Relaxed point defects in InGeF7 (P21)

Each is one defect in a periodic cell, named by the atoms that it adds and removes. Nearby atoms may have rearranged, and its site needn't be the most stable one. Unless it was free, the lattice is the bulk crystal's, which may come from another functional.

F in place of one In atom (F57Ge8In7, charge +1, atomic moments summing to 0.9 μB), loosely relaxed in r2SCAN:
72
Lattice="-3.7136 5.2556 -7.3823 -3.7136 -5.2556 -7.3823 -11.0177 0 0.6179" pbc="T T T"
F -17.966 0.107 -13.228
F -11.415 -0.442 -12.639
Ge -9.822 -1.369 -12.545
F -8.918 0.136 -12.384
Ge -15.283 -1.235 -12.239
F -14.252 0.263 -12.133
F -16.742 -0.302 -11.879
F -6.895 1.627 -11.067
F -12.191 1.358 -10.8
F -9.974 -1.445 -10.738
F -15.239 -1.481 -10.415
F -6.007 -0.201 -9.503
F -8.498 0.391 -9.514
F -7.864 -2.377 -9.367
Ge -6.967 1.367 -9.317
F -13.893 0.355 -9.212
F -5.317 2.199 -9.184
F -7.821 2.974 -9.193
F -5.343 -2.929 -9.09
F -13.377 2.857 -9.104
F -11.408 -0.196 -9.035
Ge -12.371 1.345 -8.998
F -10.842 2.344 -8.94
F -10.893 -2.92 -8.837
F -13.519 -2.463 -8.573
In -9.596 -1.235 -8.586
In -9.599 4.049 -8.593
In -15.221 -1.13 -8.373
In -15.14 3.914 -8.347
F -6.989 1.131 -7.565
F -4.255 -4.848 -7.544
F -7.029 -4.083 -7.525
F -3.929 0.177 -7.451
F -9.559 -4.936 -7.203
F -12.47 1.25 -7.237
F -12.317 -4.168 -7.149
F -9.511 0.262 -7.12
F -8.895 -2.319 -6.972
F -6.01 -1.352 -6.963
F -9.038 2.901 -6.999
F -5.986 3.811 -6.935
F -14.462 2.921 -6.702
F -11.447 -1.38 -6.644
F -11.605 3.954 -6.619
F -14.508 -2.484 -6.39
In -3.262 1.407 -5.89
F -4.022 -2.52 -5.68
In -8.827 -3.896 -5.586
In -8.951 1.44 -5.542
F -6.946 -2.848 -5.214
Ge -6.207 -1.212 -5.236
F -7.08 2.327 -5.163
F -5.009 0.116 -5.13
F -7.701 -0.294 -5.045
F -4.615 2.822 -5.006
F -12.446 -2.861 -4.904
Ge -11.518 -1.313 -4.877
F -13.079 -0.338 -4.944
F -12.499 2.426 -4.846
F -9.972 -2.254 -4.671
F -10.577 0.24 -4.716
F -10.041 3.047 -4.747
F -2.974 1.371 -3.684
F -5.854 -1.546 -3.536
F -8.741 1.57 -3.267
F -11.73 -1.344 -3.079
F -4.694 0.346 -2.165
F -7.627 -0.166 -1.856
F -2.157 -0.178 -1.943
Ge -3.19 1.342 -1.891
F -10.158 0.254 -1.664
Ge -8.679 1.316 -1.499

Ge in place of one F atom (F55Ge9In8, charge +1), loosely relaxed in r2SCAN:
72
Lattice="-3.7136 5.2556 -7.3823 -3.7136 -5.2556 -7.3823 -11.0177 0 0.6179" pbc="T T T"
Ge -9.653 -1.399 -12.496
F -11.252 -0.487 -12.493
F -16.798 -0.388 -12.383
F -8.787 0.192 -12.445
Ge -15.219 -1.296 -12.276
F -14.257 0.275 -12.242
F -6.79 1.221 -11.055
F -12.506 1.579 -10.874
F -9.773 -1.476 -10.714
F -15.41 -1.276 -10.466
F -11.353 -0.111 -9.385
F -8.477 0.234 -9.433
F -7.955 2.762 -9.412
F -5.969 -0.29 -9.29
Ge -6.974 1.232 -9.262
F -13.875 0.288 -9.219
F -5.427 2.193 -9.152
F -5.386 -2.998 -9.106
F -13.369 -2.419 -9.087
F -7.941 -2.427 -9.112
Ge -12.402 1.317 -9.027
F -10.859 2.303 -9.024
F -10.716 -3.062 -8.912
F -13.398 2.839 -8.912
In -9.63 3.995 -8.631
In -9.733 -1.254 -8.485
In -15.121 -1.251 -8.281
In -15.323 3.916 -8.051
F -4.001 -4.936 -7.505
F -3.959 0.299 -7.508
F -7.09 1.16 -7.493
F -7.06 -4.123 -7.425
F -9.56 -4.949 -7.261
F -12.36 1.128 -7.282
F -12.425 -4.022 -7.197
F -11.745 -1.435 -7.227
F -9.649 0.298 -7.109
F -5.968 -1.435 -6.953
F -8.812 3.049 -7.001
F -5.896 3.811 -6.902
F -14.456 -2.358 -6.676
F -9.254 -2.33 -6.653
F -14.366 2.871 -6.6
F -11.397 3.78 -6.649
In -3.384 -3.914 -5.847
In -3.219 1.311 -5.844
In -8.652 -4.072 -5.675
In -8.757 1.503 -5.65
Ge -11.582 -1.53 -5.424
F -7.592 -0.322 -5.308
Ge -6.027 -1.289 -5.206
F -7.021 -2.843 -5.117
F -5.003 0.208 -5.113
F -6.879 2.306 -5.14
F -4.556 -2.329 -4.953
F -13.039 -0.41 -5.049
F -4.401 2.935 -4.972
F -12.619 -2.967 -4.856
F -12.427 2.373 -4.811
F -9.919 3.089 -4.658
F -10.357 0.566 -4.602
F -3.028 1.377 -3.628
Ge -9.757 -1.006 -3.541
F -6.235 -1.238 -3.417
F -8.404 1.348 -3.352
F -11.53 -1.336 -2.794
F -4.706 0.315 -2.124
F -2.287 -0.24 -1.895
F -10.124 0.312 -1.81
Ge -3.226 1.321 -1.833
F -7.745 -0.257 -1.626
Ge -8.619 1.364 -1.557

Ge in place of one F atom (F55Ge9In8, charge +3), loosely relaxed in r2SCAN:
72
Lattice="-3.7136 5.2556 -7.3823 -3.7136 -5.2556 -7.3823 -11.0177 0 0.6179" pbc="T T T"
F -11.29 -0.328 -12.672
Ge -9.727 -1.292 -12.545
F -16.726 -0.536 -12.375
F -8.843 0.324 -12.445
F -14.352 0.258 -12.172
F -6.563 1.427 -11.011
F -9.923 -1.316 -10.763
F -12.147 1.361 -10.768
F -15.346 -1.436 -10.472
F -8.372 0.299 -9.509
F -7.888 -2.45 -9.38
F -5.875 -0.229 -9.284
F -13.894 0.398 -9.277
Ge -6.873 1.336 -9.274
F -7.877 2.852 -9.333
F -13.321 2.871 -9.052
F -5.399 -2.951 -8.97
F -13.346 -2.447 -8.976
F -11.451 -0.269 -8.975
Ge -12.344 1.33 -8.96
F -5.319 2.288 -8.964
F -10.824 -2.976 -8.862
F -10.777 2.227 -8.807
In -9.565 -1.219 -8.611
In -9.609 4.01 -8.516
In -15.018 -1.123 -8.381
In -15.07 3.967 -8.254
F -7.022 -4.122 -7.578
F -7.074 1.118 -7.504
F -3.966 0.238 -7.415
F -3.774 -4.854 -7.282
F -9.472 -4.888 -7.193
F -12.355 -4.158 -7.228
F -12.532 1.147 -7.209
F -9.658 0.221 -7.067
F -8.76 3.04 -6.954
F -8.973 -2.321 -6.945
F -5.831 4.044 -6.937
F -5.982 -1.401 -6.838
F -14.584 -2.379 -6.729
F -11.306 3.802 -6.664
In -5.262 -3.495 -6.63
F -14.297 3.026 -6.641
F -11.736 -1.829 -6.258
In -3.243 1.438 -5.934
In -8.687 1.429 -5.71
Ge -13.253 -3.918 -5.515
In -8.897 -3.859 -5.502
F -6.95 -2.875 -5.232
F -7.632 -0.353 -5.178
F -6.884 2.387 -5.201
F -4.59 -2.247 -4.983
Ge -6.037 -1.143 -5.036
F -5.038 0.327 -5.001
F -4.465 3.022 -4.998
F -12.338 2.282 -4.898
Ge -11.406 3.827 -4.895
F -13.026 -0.299 -4.822
Ge -11.401 -1.081 -4.722
F -9.843 2.994 -4.669
F -9.981 -2.195 -4.552
F -10.467 0.381 -4.65
F -2.871 1.452 -3.763
F -8.468 1.364 -3.444
F -6.254 -1.363 -3.301
F -11.822 -1.553 -3.072
F -4.619 0.251 -2.207
F -2.056 -0.116 -1.964
Ge -3.202 1.307 -2.037
F -10.184 0.313 -1.76
F -7.703 -0.236 -1.678
Ge -8.626 1.311 -1.684

Ge in place of one F atom (F55Ge9In8, charge +5), loosely relaxed in r2SCAN:
72
Lattice="-3.7136 5.2556 -7.3823 -3.7136 -5.2556 -7.3823 -11.0177 0 0.6179" pbc="T T T"
F -16.423 -0.161 -12.553
Ge -9.695 -1.298 -12.478
F -11.258 -0.376 -12.526
F -8.684 0.255 -12.391
F -14.082 -0.223 -12.119
F -6.003 1.363 -11.435
Ge -15.388 0.653 -11.096
F -12.539 1.568 -11.029
F -9.815 -1.257 -10.683
F -15.598 -1.154 -10.666
F -14.462 0.75 -9.616
F -5.846 -0.095 -9.367
F -8.254 0.356 -9.435
F -5.394 -2.909 -9.332
F -11.592 -0.086 -9.338
F -7.802 2.805 -9.282
F -7.916 -2.363 -9.19
Ge -12.333 1.552 -9.217
F -13.391 3.012 -9.191
F -10.753 2.342 -9.126
F -5.371 2.313 -9.114
F -13.652 -2.376 -9.001
Ge -6.876 1.347 -8.923
F -11.057 -2.8 -8.728
In -9.711 -1.185 -8.563
In -9.63 4.061 -8.512
In -15.167 4.112 -8.281
In -15.253 -1.409 -7.908
F -4.261 -4.725 -7.642
F -3.985 0.399 -7.617
F -6.902 -3.991 -7.501
F -12.66 1.206 -7.54
F -12.737 -4.057 -7.206
F -9.597 0.359 -7.173
F -6.862 1.09 -7.206
F -9.609 -4.969 -7.024
F -5.726 -1.591 -6.852
F -8.878 2.927 -6.914
F -11.453 3.624 -6.892
F -5.915 3.866 -6.86
F -9.108 -2.185 -6.766
F -14.391 3.097 -6.681
F -11.588 -1.474 -6.505
F -14.123 -2.132 -6.33
In -3.492 -3.892 -5.999
In -8.346 -3.853 -5.905
In -3.525 1.482 -5.936
In -8.561 1.285 -5.595
F -7.484 -0.518 -5.247
Ge -11.468 3.559 -5.18
Ge -5.874 -1.353 -5.053
F -5.012 0.218 -5.141
F -6.744 -2.944 -4.964
F -6.853 2.371 -5.015
F -13.08 -0.134 -4.898
F -12.671 2.353 -4.86
F -4.405 3.092 -4.918
F -4.345 -2.335 -4.785
Ge -11.604 -1.072 -4.844
F -11.248 -3.188 -4.735
F -10.187 2.486 -4.707
F -10.137 -0.189 -4.624
F -3.176 1.364 -3.713
F -8.51 1.458 -3.356
F -6.045 -1.205 -3.295
F -11.876 -1.503 -3.165
F -2.266 -0.189 -2.018
F -10.271 0.33 -1.906
F -4.751 0.395 -1.945
Ge -3.237 1.357 -1.936
F -7.723 -0.101 -1.591
Ge -8.793 1.373 -1.581

Ge in place of one F atom (F55Ge9In8, charge -1), loosely relaxed in r2SCAN:
72
Lattice="-3.7136 5.2556 -7.3823 -3.7136 -5.2556 -7.3823 -11.0177 0 0.6179" pbc="T T T"
F -11.321 -0.353 -12.559
Ge -9.724 -1.248 -12.532
F -8.774 0.253 -12.447
F -16.751 -0.624 -12.334
F -14.158 -0.081 -12.144
Ge -15.585 1.773 -11.037
F -12.308 1.526 -10.826
F -6.776 1.52 -10.839
F -9.841 -1.343 -10.736
F -15.442 -1.468 -10.421
F -8.414 0.286 -9.447
F -7.928 -2.381 -9.279
F -5.97 -0.207 -9.299
F -11.385 -0.127 -9.331
F -13.356 -2.47 -9.172
F -13.85 0.254 -9.242
F -7.96 2.851 -9.158
F -5.39 -2.959 -9.078
Ge -6.979 1.319 -9.086
F -10.788 -3.099 -9.036
Ge -12.386 1.346 -9.029
F -13.423 2.823 -9
F -10.83 2.3 -8.926
F -5.435 2.274 -8.873
In -9.726 -1.244 -8.563
In -9.667 4.018 -8.486
In -15.157 -1.19 -8.302
In -15.19 4.076 -8.185
F -4.081 0.452 -7.584
F -4.023 -4.829 -7.509
F -7.059 -4.06 -7.449
F -12.424 -4.039 -7.276
F -9.574 0.443 -7.301
F -12.443 1.115 -7.285
F -7.068 1.108 -7.335
F -9.612 -4.879 -7.173
F -11.42 -1.374 -7.208
F -8.85 -2.167 -6.932
F -5.877 -1.399 -6.92
F -5.943 3.885 -6.917
F -14.222 -2.079 -6.777
F -8.877 3.028 -6.849
F -11.37 3.655 -6.652
F -14.357 3.032 -6.637
In -3.019 -3.744 -6.001
In -3.441 1.471 -5.894
In -8.632 -3.85 -5.693
In -8.759 1.318 -5.623
Ge -11.774 -1.227 -5.373
F -7.592 -0.449 -5.252
Ge -5.963 -1.285 -5.151
F -6.864 -2.88 -5.095
F -5.154 0.349 -5.088
F -6.98 2.445 -5.105
F -10.273 -2.827 -4.958
F -4.424 -2.155 -4.958
F -10.456 0.099 -4.978
F -4.495 3.017 -4.954
F -13.397 -0.203 -4.925
Ge -11.505 3.721 -4.877
F -12.467 2.189 -4.844
F -10.033 2.717 -4.583
F -3.085 1.436 -3.628
F -8.475 1.162 -3.449
F -6.153 -1.264 -3.343
F -11.852 -1.622 -2.841
F -4.728 0.333 -2.043
F -2.275 -0.181 -1.924
F -10.214 0.282 -1.838
Ge -3.237 1.359 -1.847
Ge -8.681 1.273 -1.664
F -7.782 -0.324 -1.624

Ge in place of one F atom (F55Ge9In8, charge +2, atomic moments summing to 0.8 μB), loosely relaxed in r2SCAN:
72
Lattice="-3.7136 5.2556 -7.3823 -3.7136 -5.2556 -7.3823 -11.0177 0 0.6179" pbc="T T T"
Ge -9.675 -1.367 -12.495
F -11.267 -0.468 -12.508
F -8.771 0.196 -12.469
F -16.757 -0.338 -12.379
Ge -15.211 -1.314 -12.281
F -14.173 0.206 -12.24
F -6.728 1.281 -11.083
F -12.453 1.544 -10.829
F -9.77 -1.462 -10.718
F -15.382 -1.282 -10.473
F -8.462 0.259 -9.506
F -7.919 2.791 -9.418
F -5.974 -0.284 -9.32
F -11.372 -0.219 -9.307
Ge -6.967 1.244 -9.288
F -13.885 0.315 -9.175
F -5.394 -3.004 -9.093
F -13.418 -2.436 -9.08
F -7.935 -2.41 -9.099
F -5.41 2.178 -9.134
Ge -12.353 1.249 -8.999
F -10.82 2.252 -9.003
F -10.779 -3.007 -8.928
F -13.286 2.867 -8.914
In -9.61 3.987 -8.647
In -4.433 3.953 -8.587
In -9.659 -1.26 -8.507
In -15.155 -1.247 -8.254
F -4.026 -4.866 -7.506
F -7.077 -4.154 -7.464
F -3.955 0.306 -7.48
F -7.103 1.154 -7.515
F -9.591 -4.915 -7.32
F -12.451 -4.033 -7.209
F -9.628 0.326 -7.193
F -12.368 1.144 -7.249
F -11.726 -1.364 -7.058
F -5.945 -1.439 -6.969
F -8.829 3.055 -7
F -5.935 3.823 -6.921
F -14.343 2.905 -6.655
F -11.403 3.791 -6.656
F -14.394 -2.304 -6.645
F -9.328 -2.292 -6.6
In -3.307 -3.873 -5.851
In -3.271 1.37 -5.854
In -8.654 -4.068 -5.733
In -8.757 1.456 -5.689
Ge -11.604 -1.311 -5.302
F -7.59 -0.328 -5.321
F -7.042 -2.837 -5.151
Ge -6.021 -1.296 -5.218
F -5.011 0.208 -5.102
F -6.914 2.339 -5.136
F -4.553 -2.335 -4.957
F -4.429 2.964 -5.012
F -12.46 -2.876 -4.86
F -13.08 -0.369 -4.901
F -10.52 0.276 -4.835
F -12.469 2.384 -4.824
F -9.98 2.936 -4.682
F -3.049 1.461 -3.649
F -6.256 -1.267 -3.426
F -8.536 1.276 -3.376
Ge -9.584 -1.197 -3.193
F -11.45 -1.466 -2.775
F -4.716 0.329 -2.169
F -2.302 -0.228 -2.008
Ge -3.237 1.331 -1.868
F -10.117 0.226 -1.8
F -7.755 -0.253 -1.662
Ge -8.641 1.38 -1.561

Ge in place of one F atom (F55Ge9In8, charge +4, atomic moments summing to 0.9 μB), loosely relaxed in r2SCAN:
72
Lattice="-3.7136 5.2556 -7.3823 -3.7136 -5.2556 -7.3823 -11.0177 0 0.6179" pbc="T T T"
F -11.257 -0.323 -12.697
Ge -9.719 -1.326 -12.555
F -16.666 -0.345 -12.356
F -8.841 0.295 -12.403
Ge -15.077 -1.383 -12.288
F -14.284 0.272 -12.141
F -6.514 1.483 -11.111
F -9.957 -1.415 -10.778
F -12.17 1.382 -10.777
F -15.331 -1.417 -10.496
F -8.38 0.295 -9.646
F -7.827 -2.42 -9.388
F -5.89 -0.217 -9.365
Ge -6.899 1.342 -9.369
F -7.896 2.853 -9.427
F -13.895 0.401 -9.258
F -11.449 -0.255 -8.998
Ge -12.342 1.343 -8.967
F -5.348 2.259 -8.962
F -13.339 2.873 -9.04
F -5.335 -2.942 -8.889
F -13.415 -2.468 -8.919
F -10.918 -2.947 -8.798
F -10.783 2.256 -8.823
In -9.551 -1.203 -8.671
In -9.605 4.04 -8.56
In -15.055 -1.114 -8.403
In -15.096 3.927 -8.213
F -7.047 -4.103 -7.584
F -7.15 1.082 -7.607
F -3.911 0.141 -7.389
F -9.481 -4.88 -7.207
F -3.781 -4.863 -7.23
F -12.42 -4.191 -7.195
F -12.521 1.162 -7.21
F -9.695 0.196 -7.095
F -9.078 -2.325 -6.971
F -8.748 3.07 -7.01
F -5.781 4.071 -6.949
F -5.921 -1.413 -6.845
F -11.329 3.864 -6.665
F -14.451 -2.488 -6.551
F -14.266 3.043 -6.611
In -5.341 -3.524 -6.549
In -3.199 1.427 -5.946
In -8.7 1.442 -5.792
Ge -13.373 -3.905 -5.672
F -11.921 -2.489 -5.592
In -8.894 -3.852 -5.518
F -7.606 -0.306 -5.264
F -6.873 2.361 -5.291
F -6.988 -2.83 -5.24
Ge -6.025 -1.09 -5.046
F -12.91 -0.339 -4.956
F -4.98 0.342 -5.015
F -4.452 3.001 -5.001
F -4.629 -2.253 -4.938
F -12.361 2.372 -4.905
F -10.501 0.418 -4.665
F -9.827 2.993 -4.711
Ge -11.34 -1.102 -4.579
F -9.81 -2.012 -4.537
F -2.797 1.43 -3.763
F -8.477 1.374 -3.471
F -6.312 -1.267 -3.32
F -11.823 -1.564 -2.97
F -4.597 0.277 -2.229
Ge -3.175 1.321 -2.042
F -2.03 -0.089 -1.929
F -10.213 0.312 -1.742
Ge -8.666 1.312 -1.73
F -7.743 -0.217 -1.644

Ge in place of one In atom (F56Ge9In7, charge +1), loosely relaxed in r2SCAN:
72
Lattice="-3.7136 5.2556 -7.3823 -3.7136 -5.2556 -7.3823 -11.0177 0 0.6179" pbc="T T T"
F -11.33 -0.394 -12.655
Ge -9.743 -1.336 -12.552
F -17.029 0.064 -12.396
Ge -15.231 -1.254 -12.262
F -8.735 0.065 -12.348
F -14.296 0.281 -12.189
F -6.672 1.438 -10.918
F -12.225 1.36 -10.775
F -9.981 -1.438 -10.733
F -15.595 -1.058 -10.526
F -7.87 -2.388 -9.407
F -8.478 0.397 -9.444
F -5.306 -2.953 -9.255
F -6.03 -0.282 -9.219
F -13.869 0.257 -9.214
Ge -6.915 1.329 -9.201
F -7.78 2.94 -9.172
F -13.523 -2.501 -9.146
F -13.482 2.802 -9.054
F -11.413 -0.181 -8.991
Ge -12.413 1.34 -8.967
F -5.289 2.201 -8.994
F -10.907 2.36 -8.869
F -10.956 -2.952 -8.811
In -9.598 -1.246 -8.616
In -9.556 4.012 -8.619
In -15.186 -1.178 -8.346
In -15.206 3.981 -8.208
F -6.981 -4.045 -7.577
F -4.003 0.323 -7.519
F -4.047 -4.665 -7.379
F -7.062 1.161 -7.434
F -9.524 -4.968 -7.201
F -12.586 -4.022 -7.176
F -12.537 1.248 -7.195
F -9.562 0.221 -7.122
F -8.92 -2.333 -6.985
F -5.805 -1.544 -6.997
F -5.893 3.873 -6.956
F -9.116 2.91 -6.937
F -14.209 -2.226 -6.758
F -11.499 -1.438 -6.595
F -14.364 3.105 -6.586
F -11.659 4.006 -6.606
In -3.271 1.408 -5.942
Ge -14.026 -3.692 -5.701
In -8.791 -3.899 -5.602
In -8.764 1.337 -5.624
F -4.305 -2.836 -5.347
F -6.91 -2.964 -5.2
Ge -5.918 -1.466 -5.249
F -7.39 -0.4 -5.215
F -7.04 2.393 -5.176
F -4.736 -0.136 -5.093
F -4.626 2.739 -4.993
F -12.673 -2.826 -4.851
Ge -11.505 -1.26 -4.855
F -13.029 -0.277 -4.933
F -12.598 2.559 -4.768
F -10.097 -2.383 -4.678
F -10.472 0.208 -4.717
F -10.095 2.951 -4.632
F -2.984 1.327 -3.724
F -5.905 -1.607 -3.461
F -8.538 1.302 -3.415
F -11.733 -1.375 -3.082
F -4.692 0.334 -2.172
F -2.158 -0.187 -1.968
Ge -3.179 1.344 -1.943
F -7.687 -0.198 -1.666
F -10.197 0.227 -1.709
Ge -8.727 1.301 -1.627

Ge in place of one In atom (F56Ge9In7, charge -1), relaxed in r2SCAN:
72
Lattice="-3.7136 5.2556 -7.3823 -3.7136 -5.2556 -7.3823 -11.0177 0 0.6179" pbc="T T T"
Ge -9.769 -1.308 -12.55
F -11.378 -0.4 -12.616
F -16.728 -0.413 -12.382
F -8.88 0.206 -12.419
Ge -15.224 -1.341 -12.277
F -14.181 0.156 -12.167
F -6.718 1.382 -11
F -12.223 1.332 -10.775
F -9.953 -1.374 -10.736
F -15.396 -1.341 -10.458
F -8.404 0.263 -9.474
F -7.907 -2.444 -9.371
F -5.923 -0.24 -9.311
Ge -6.913 1.316 -9.264
F -7.947 2.829 -9.318
F -5.361 -2.99 -9.195
F -13.907 0.319 -9.209
F -13.382 -2.421 -9.103
F -5.347 2.283 -9.113
F -13.39 2.839 -9.074
F -11.443 -0.236 -9.046
Ge -12.4 1.319 -8.981
F -10.836 -2.998 -8.891
F -10.836 2.267 -8.911
In -9.637 -1.245 -8.567
In -9.637 4.011 -8.553
In -15.135 -1.23 -8.298
In -15.13 3.998 -8.285
F -4.032 -4.958 -7.572
F -6.998 -4.075 -7.51
F -3.976 0.311 -7.492
F -7.012 1.183 -7.504
F -9.537 -4.899 -7.202
F -12.477 -4.05 -7.233
F -9.548 0.355 -7.202
F -12.469 1.205 -7.229
F -8.877 -2.292 -6.977
F -5.954 -1.398 -6.939
F -8.885 2.974 -6.941
F -5.983 3.829 -6.93
F -14.415 -2.299 -6.735
F -11.386 -1.4 -6.666
F -14.415 2.931 -6.669
F -11.361 3.771 -6.662
Ge -3.319 -3.842 -6.054
In -3.318 1.392 -5.874
In -8.781 -3.869 -5.589
In -8.797 1.378 -5.591
F -7.603 -0.356 -5.276
Ge -6.017 -1.28 -5.175
F -6.993 -2.839 -5.118
F -5.09 0.301 -5.108
F -7 2.379 -5.127
F -13.049 -0.326 -4.98
F -4.536 2.941 -4.969
F -12.432 -2.838 -4.859
F -4.506 -2.171 -4.929
Ge -11.508 -1.319 -4.894
F -10.506 0.198 -4.779
F -12.479 2.349 -4.841
F -9.972 -2.302 -4.672
F -10.026 2.883 -4.641
F -3.025 1.318 -3.696
F -6.245 -1.244 -3.37
F -8.485 1.305 -3.397
F -11.68 -1.302 -3.078
F -4.695 0.292 -2.109
F -2.238 -0.249 -1.97
Ge -3.195 1.301 -1.889
F -10.183 0.304 -1.841
F -7.733 -0.249 -1.633
Ge -8.688 1.312 -1.601

In in place of one F atom (F55Ge8In9, charge +2), loosely relaxed in r2SCAN:
72
Lattice="-3.7136 5.2556 -7.3823 -3.7136 -5.2556 -7.3823 -11.0177 0 0.6179" pbc="T T T"
In -7.059 1.167 -13.017
F -11.34 -0.422 -12.669
Ge -9.789 -1.344 -12.522
F -8.815 0.199 -12.352
F -16.727 -0.376 -12.182
Ge -15.177 -1.414 -12.143
F -14.137 0.072 -12.068
F -6.845 1.675 -11.007
F -12.068 1.375 -10.793
F -10.01 -1.296 -10.727
F -15.383 -1.394 -10.357
F -13.105 -2.45 -9.503
F -6.174 -0.143 -9.537
F -8.535 0.497 -9.503
F -7.878 -2.441 -9.408
F -13.895 0.421 -9.294
F -5.448 -3.123 -9.184
Ge -7.002 1.458 -9.207
F -7.894 3.01 -9.219
F -5.388 2.286 -9.066
F -10.738 -3.086 -8.955
Ge -12.44 1.415 -9.041
F -13.406 2.929 -9.044
F -11.521 -0.32 -8.914
F -10.859 2.244 -8.793
In -4.651 -1.208 -8.697
In -9.525 -1.264 -8.632
In -9.666 4.002 -8.489
In -15.156 4.072 -8.144
In -13.111 -1.304 -7.568
F -3.965 -4.729 -7.454
F -7.132 -4.142 -7.516
F -7.066 1.152 -7.473
F -12.59 -3.683 -7.393
F -4.161 0.561 -7.419
F -12.586 1.075 -7.27
F -9.649 -4.919 -7.158
F -9.586 0.257 -7.193
F -6.089 -1.37 -7.059
F -8.94 -2.316 -6.953
F -8.934 2.933 -6.906
F -5.84 3.852 -6.891
F -14.321 3.096 -6.564
F -11.32 -1.481 -6.545
F -11.468 3.787 -6.524
In -3.369 1.476 -5.799
In -8.796 -3.913 -5.599
In -8.778 1.304 -5.629
F -4.443 -2.269 -5.463
F -6.9 -2.961 -5.26
F -7.641 -0.505 -5.312
Ge -6.053 -1.362 -5.232
F -13.045 -0.378 -5.102
F -5.108 0.161 -5.095
F -6.969 2.342 -5.136
F -12.646 -2.814 -4.963
F -4.531 2.982 -4.844
Ge -11.522 -1.363 -4.713
F -10.507 0.096 -4.689
F -12.517 2.332 -4.74
F -10.129 -2.483 -4.556
F -10.029 2.739 -4.612
F -3.07 1.155 -3.693
F -8.344 0.999 -3.512
F -6.109 -1.501 -3.444
F -11.844 -1.373 -2.976
F -4.833 0.297 -2.135
F -2.286 -0.317 -1.872
Ge -3.292 1.205 -1.892
F -10.197 0.317 -1.807
Ge -8.612 1.233 -1.767
F -7.79 -0.347 -1.527

In in place of one F atom (F55Ge8In9, charge +4), loosely relaxed in r2SCAN:
72
Lattice="-3.7136 5.2556 -7.3823 -3.7136 -5.2556 -7.3823 -11.0177 0 0.6179" pbc="T T T"
Ge -9.642 -1.391 -12.563
F -8.713 0.147 -12.465
F -16.7 -0.362 -12.388
Ge -15.198 -1.395 -12.257
F -11.197 -0.444 -12.343
F -14.065 0.06 -12.15
F -6.689 1.442 -11.151
F -9.649 -1.597 -10.776
F -12.36 1.828 -10.794
F -15.373 -1.338 -10.46
F -8.43 0.321 -9.621
F -11.45 -0.109 -9.422
F -5.956 -0.148 -9.377
Ge -6.968 1.357 -9.364
F -8.024 2.842 -9.44
F -13.915 0.412 -9.206
F -5.423 2.352 -9.24
F -13.558 -2.477 -9.123
F -10.999 -2.971 -9.035
F -5.532 -2.93 -9.028
Ge -12.414 1.339 -8.924
F -10.825 2.289 -8.865
F -13.283 2.967 -8.949
F -8.116 -2.521 -8.819
In -9.761 -1.181 -8.756
In -4.349 4.017 -8.572
In -9.646 4.067 -8.572
In -15.214 -1.217 -8.252
F -7.115 1.281 -7.576
F -4.108 -4.791 -7.492
F -7.132 -4.351 -7.459
F -3.997 0.318 -7.461
F -9.746 -4.668 -7.379
F -9.509 0.234 -7.305
F -12.547 -4.096 -7.217
F -12.369 1.079 -7.203
F -11.459 -1.417 -6.983
F -6.047 -1.306 -7.032
F -5.966 3.832 -6.962
F -8.712 3.34 -6.918
F -14.287 2.869 -6.699
F -14.426 -2.251 -6.617
F -11.323 3.775 -6.642
In -3.268 -3.88 -5.875
In -3.241 1.318 -5.852
In -8.708 1.53 -5.914
In -8.701 -4.224 -5.708
F -7.186 -2.8 -5.365
F -9.763 -2.326 -5.394
Ge -6.053 -1.336 -5.294
F -7.751 -0.377 -5.277
Ge -11.495 -1.396 -5.223
F -6.94 2.326 -5.127
F -4.425 2.908 -5.145
F -12.351 -2.934 -5.014
F -4.691 -2.425 -4.969
F -10.347 0.023 -4.982
F -5.08 0.138 -5.035
F -12.948 -0.412 -4.899
F -12.46 2.321 -4.813
F -9.994 2.758 -4.721
F -3.184 1.53 -3.604
F -6.576 -1.37 -3.491
In -8.924 -1.2 -3.453
F -11.075 -1.617 -3.437
F -8.672 1.024 -3.389
F -4.745 0.25 -2.196
F -2.207 -0.184 -2.095
F -10.245 0.141 -1.792
Ge -3.282 1.291 -1.834
F -7.845 -0.316 -1.678
Ge -8.826 1.347 -1.556
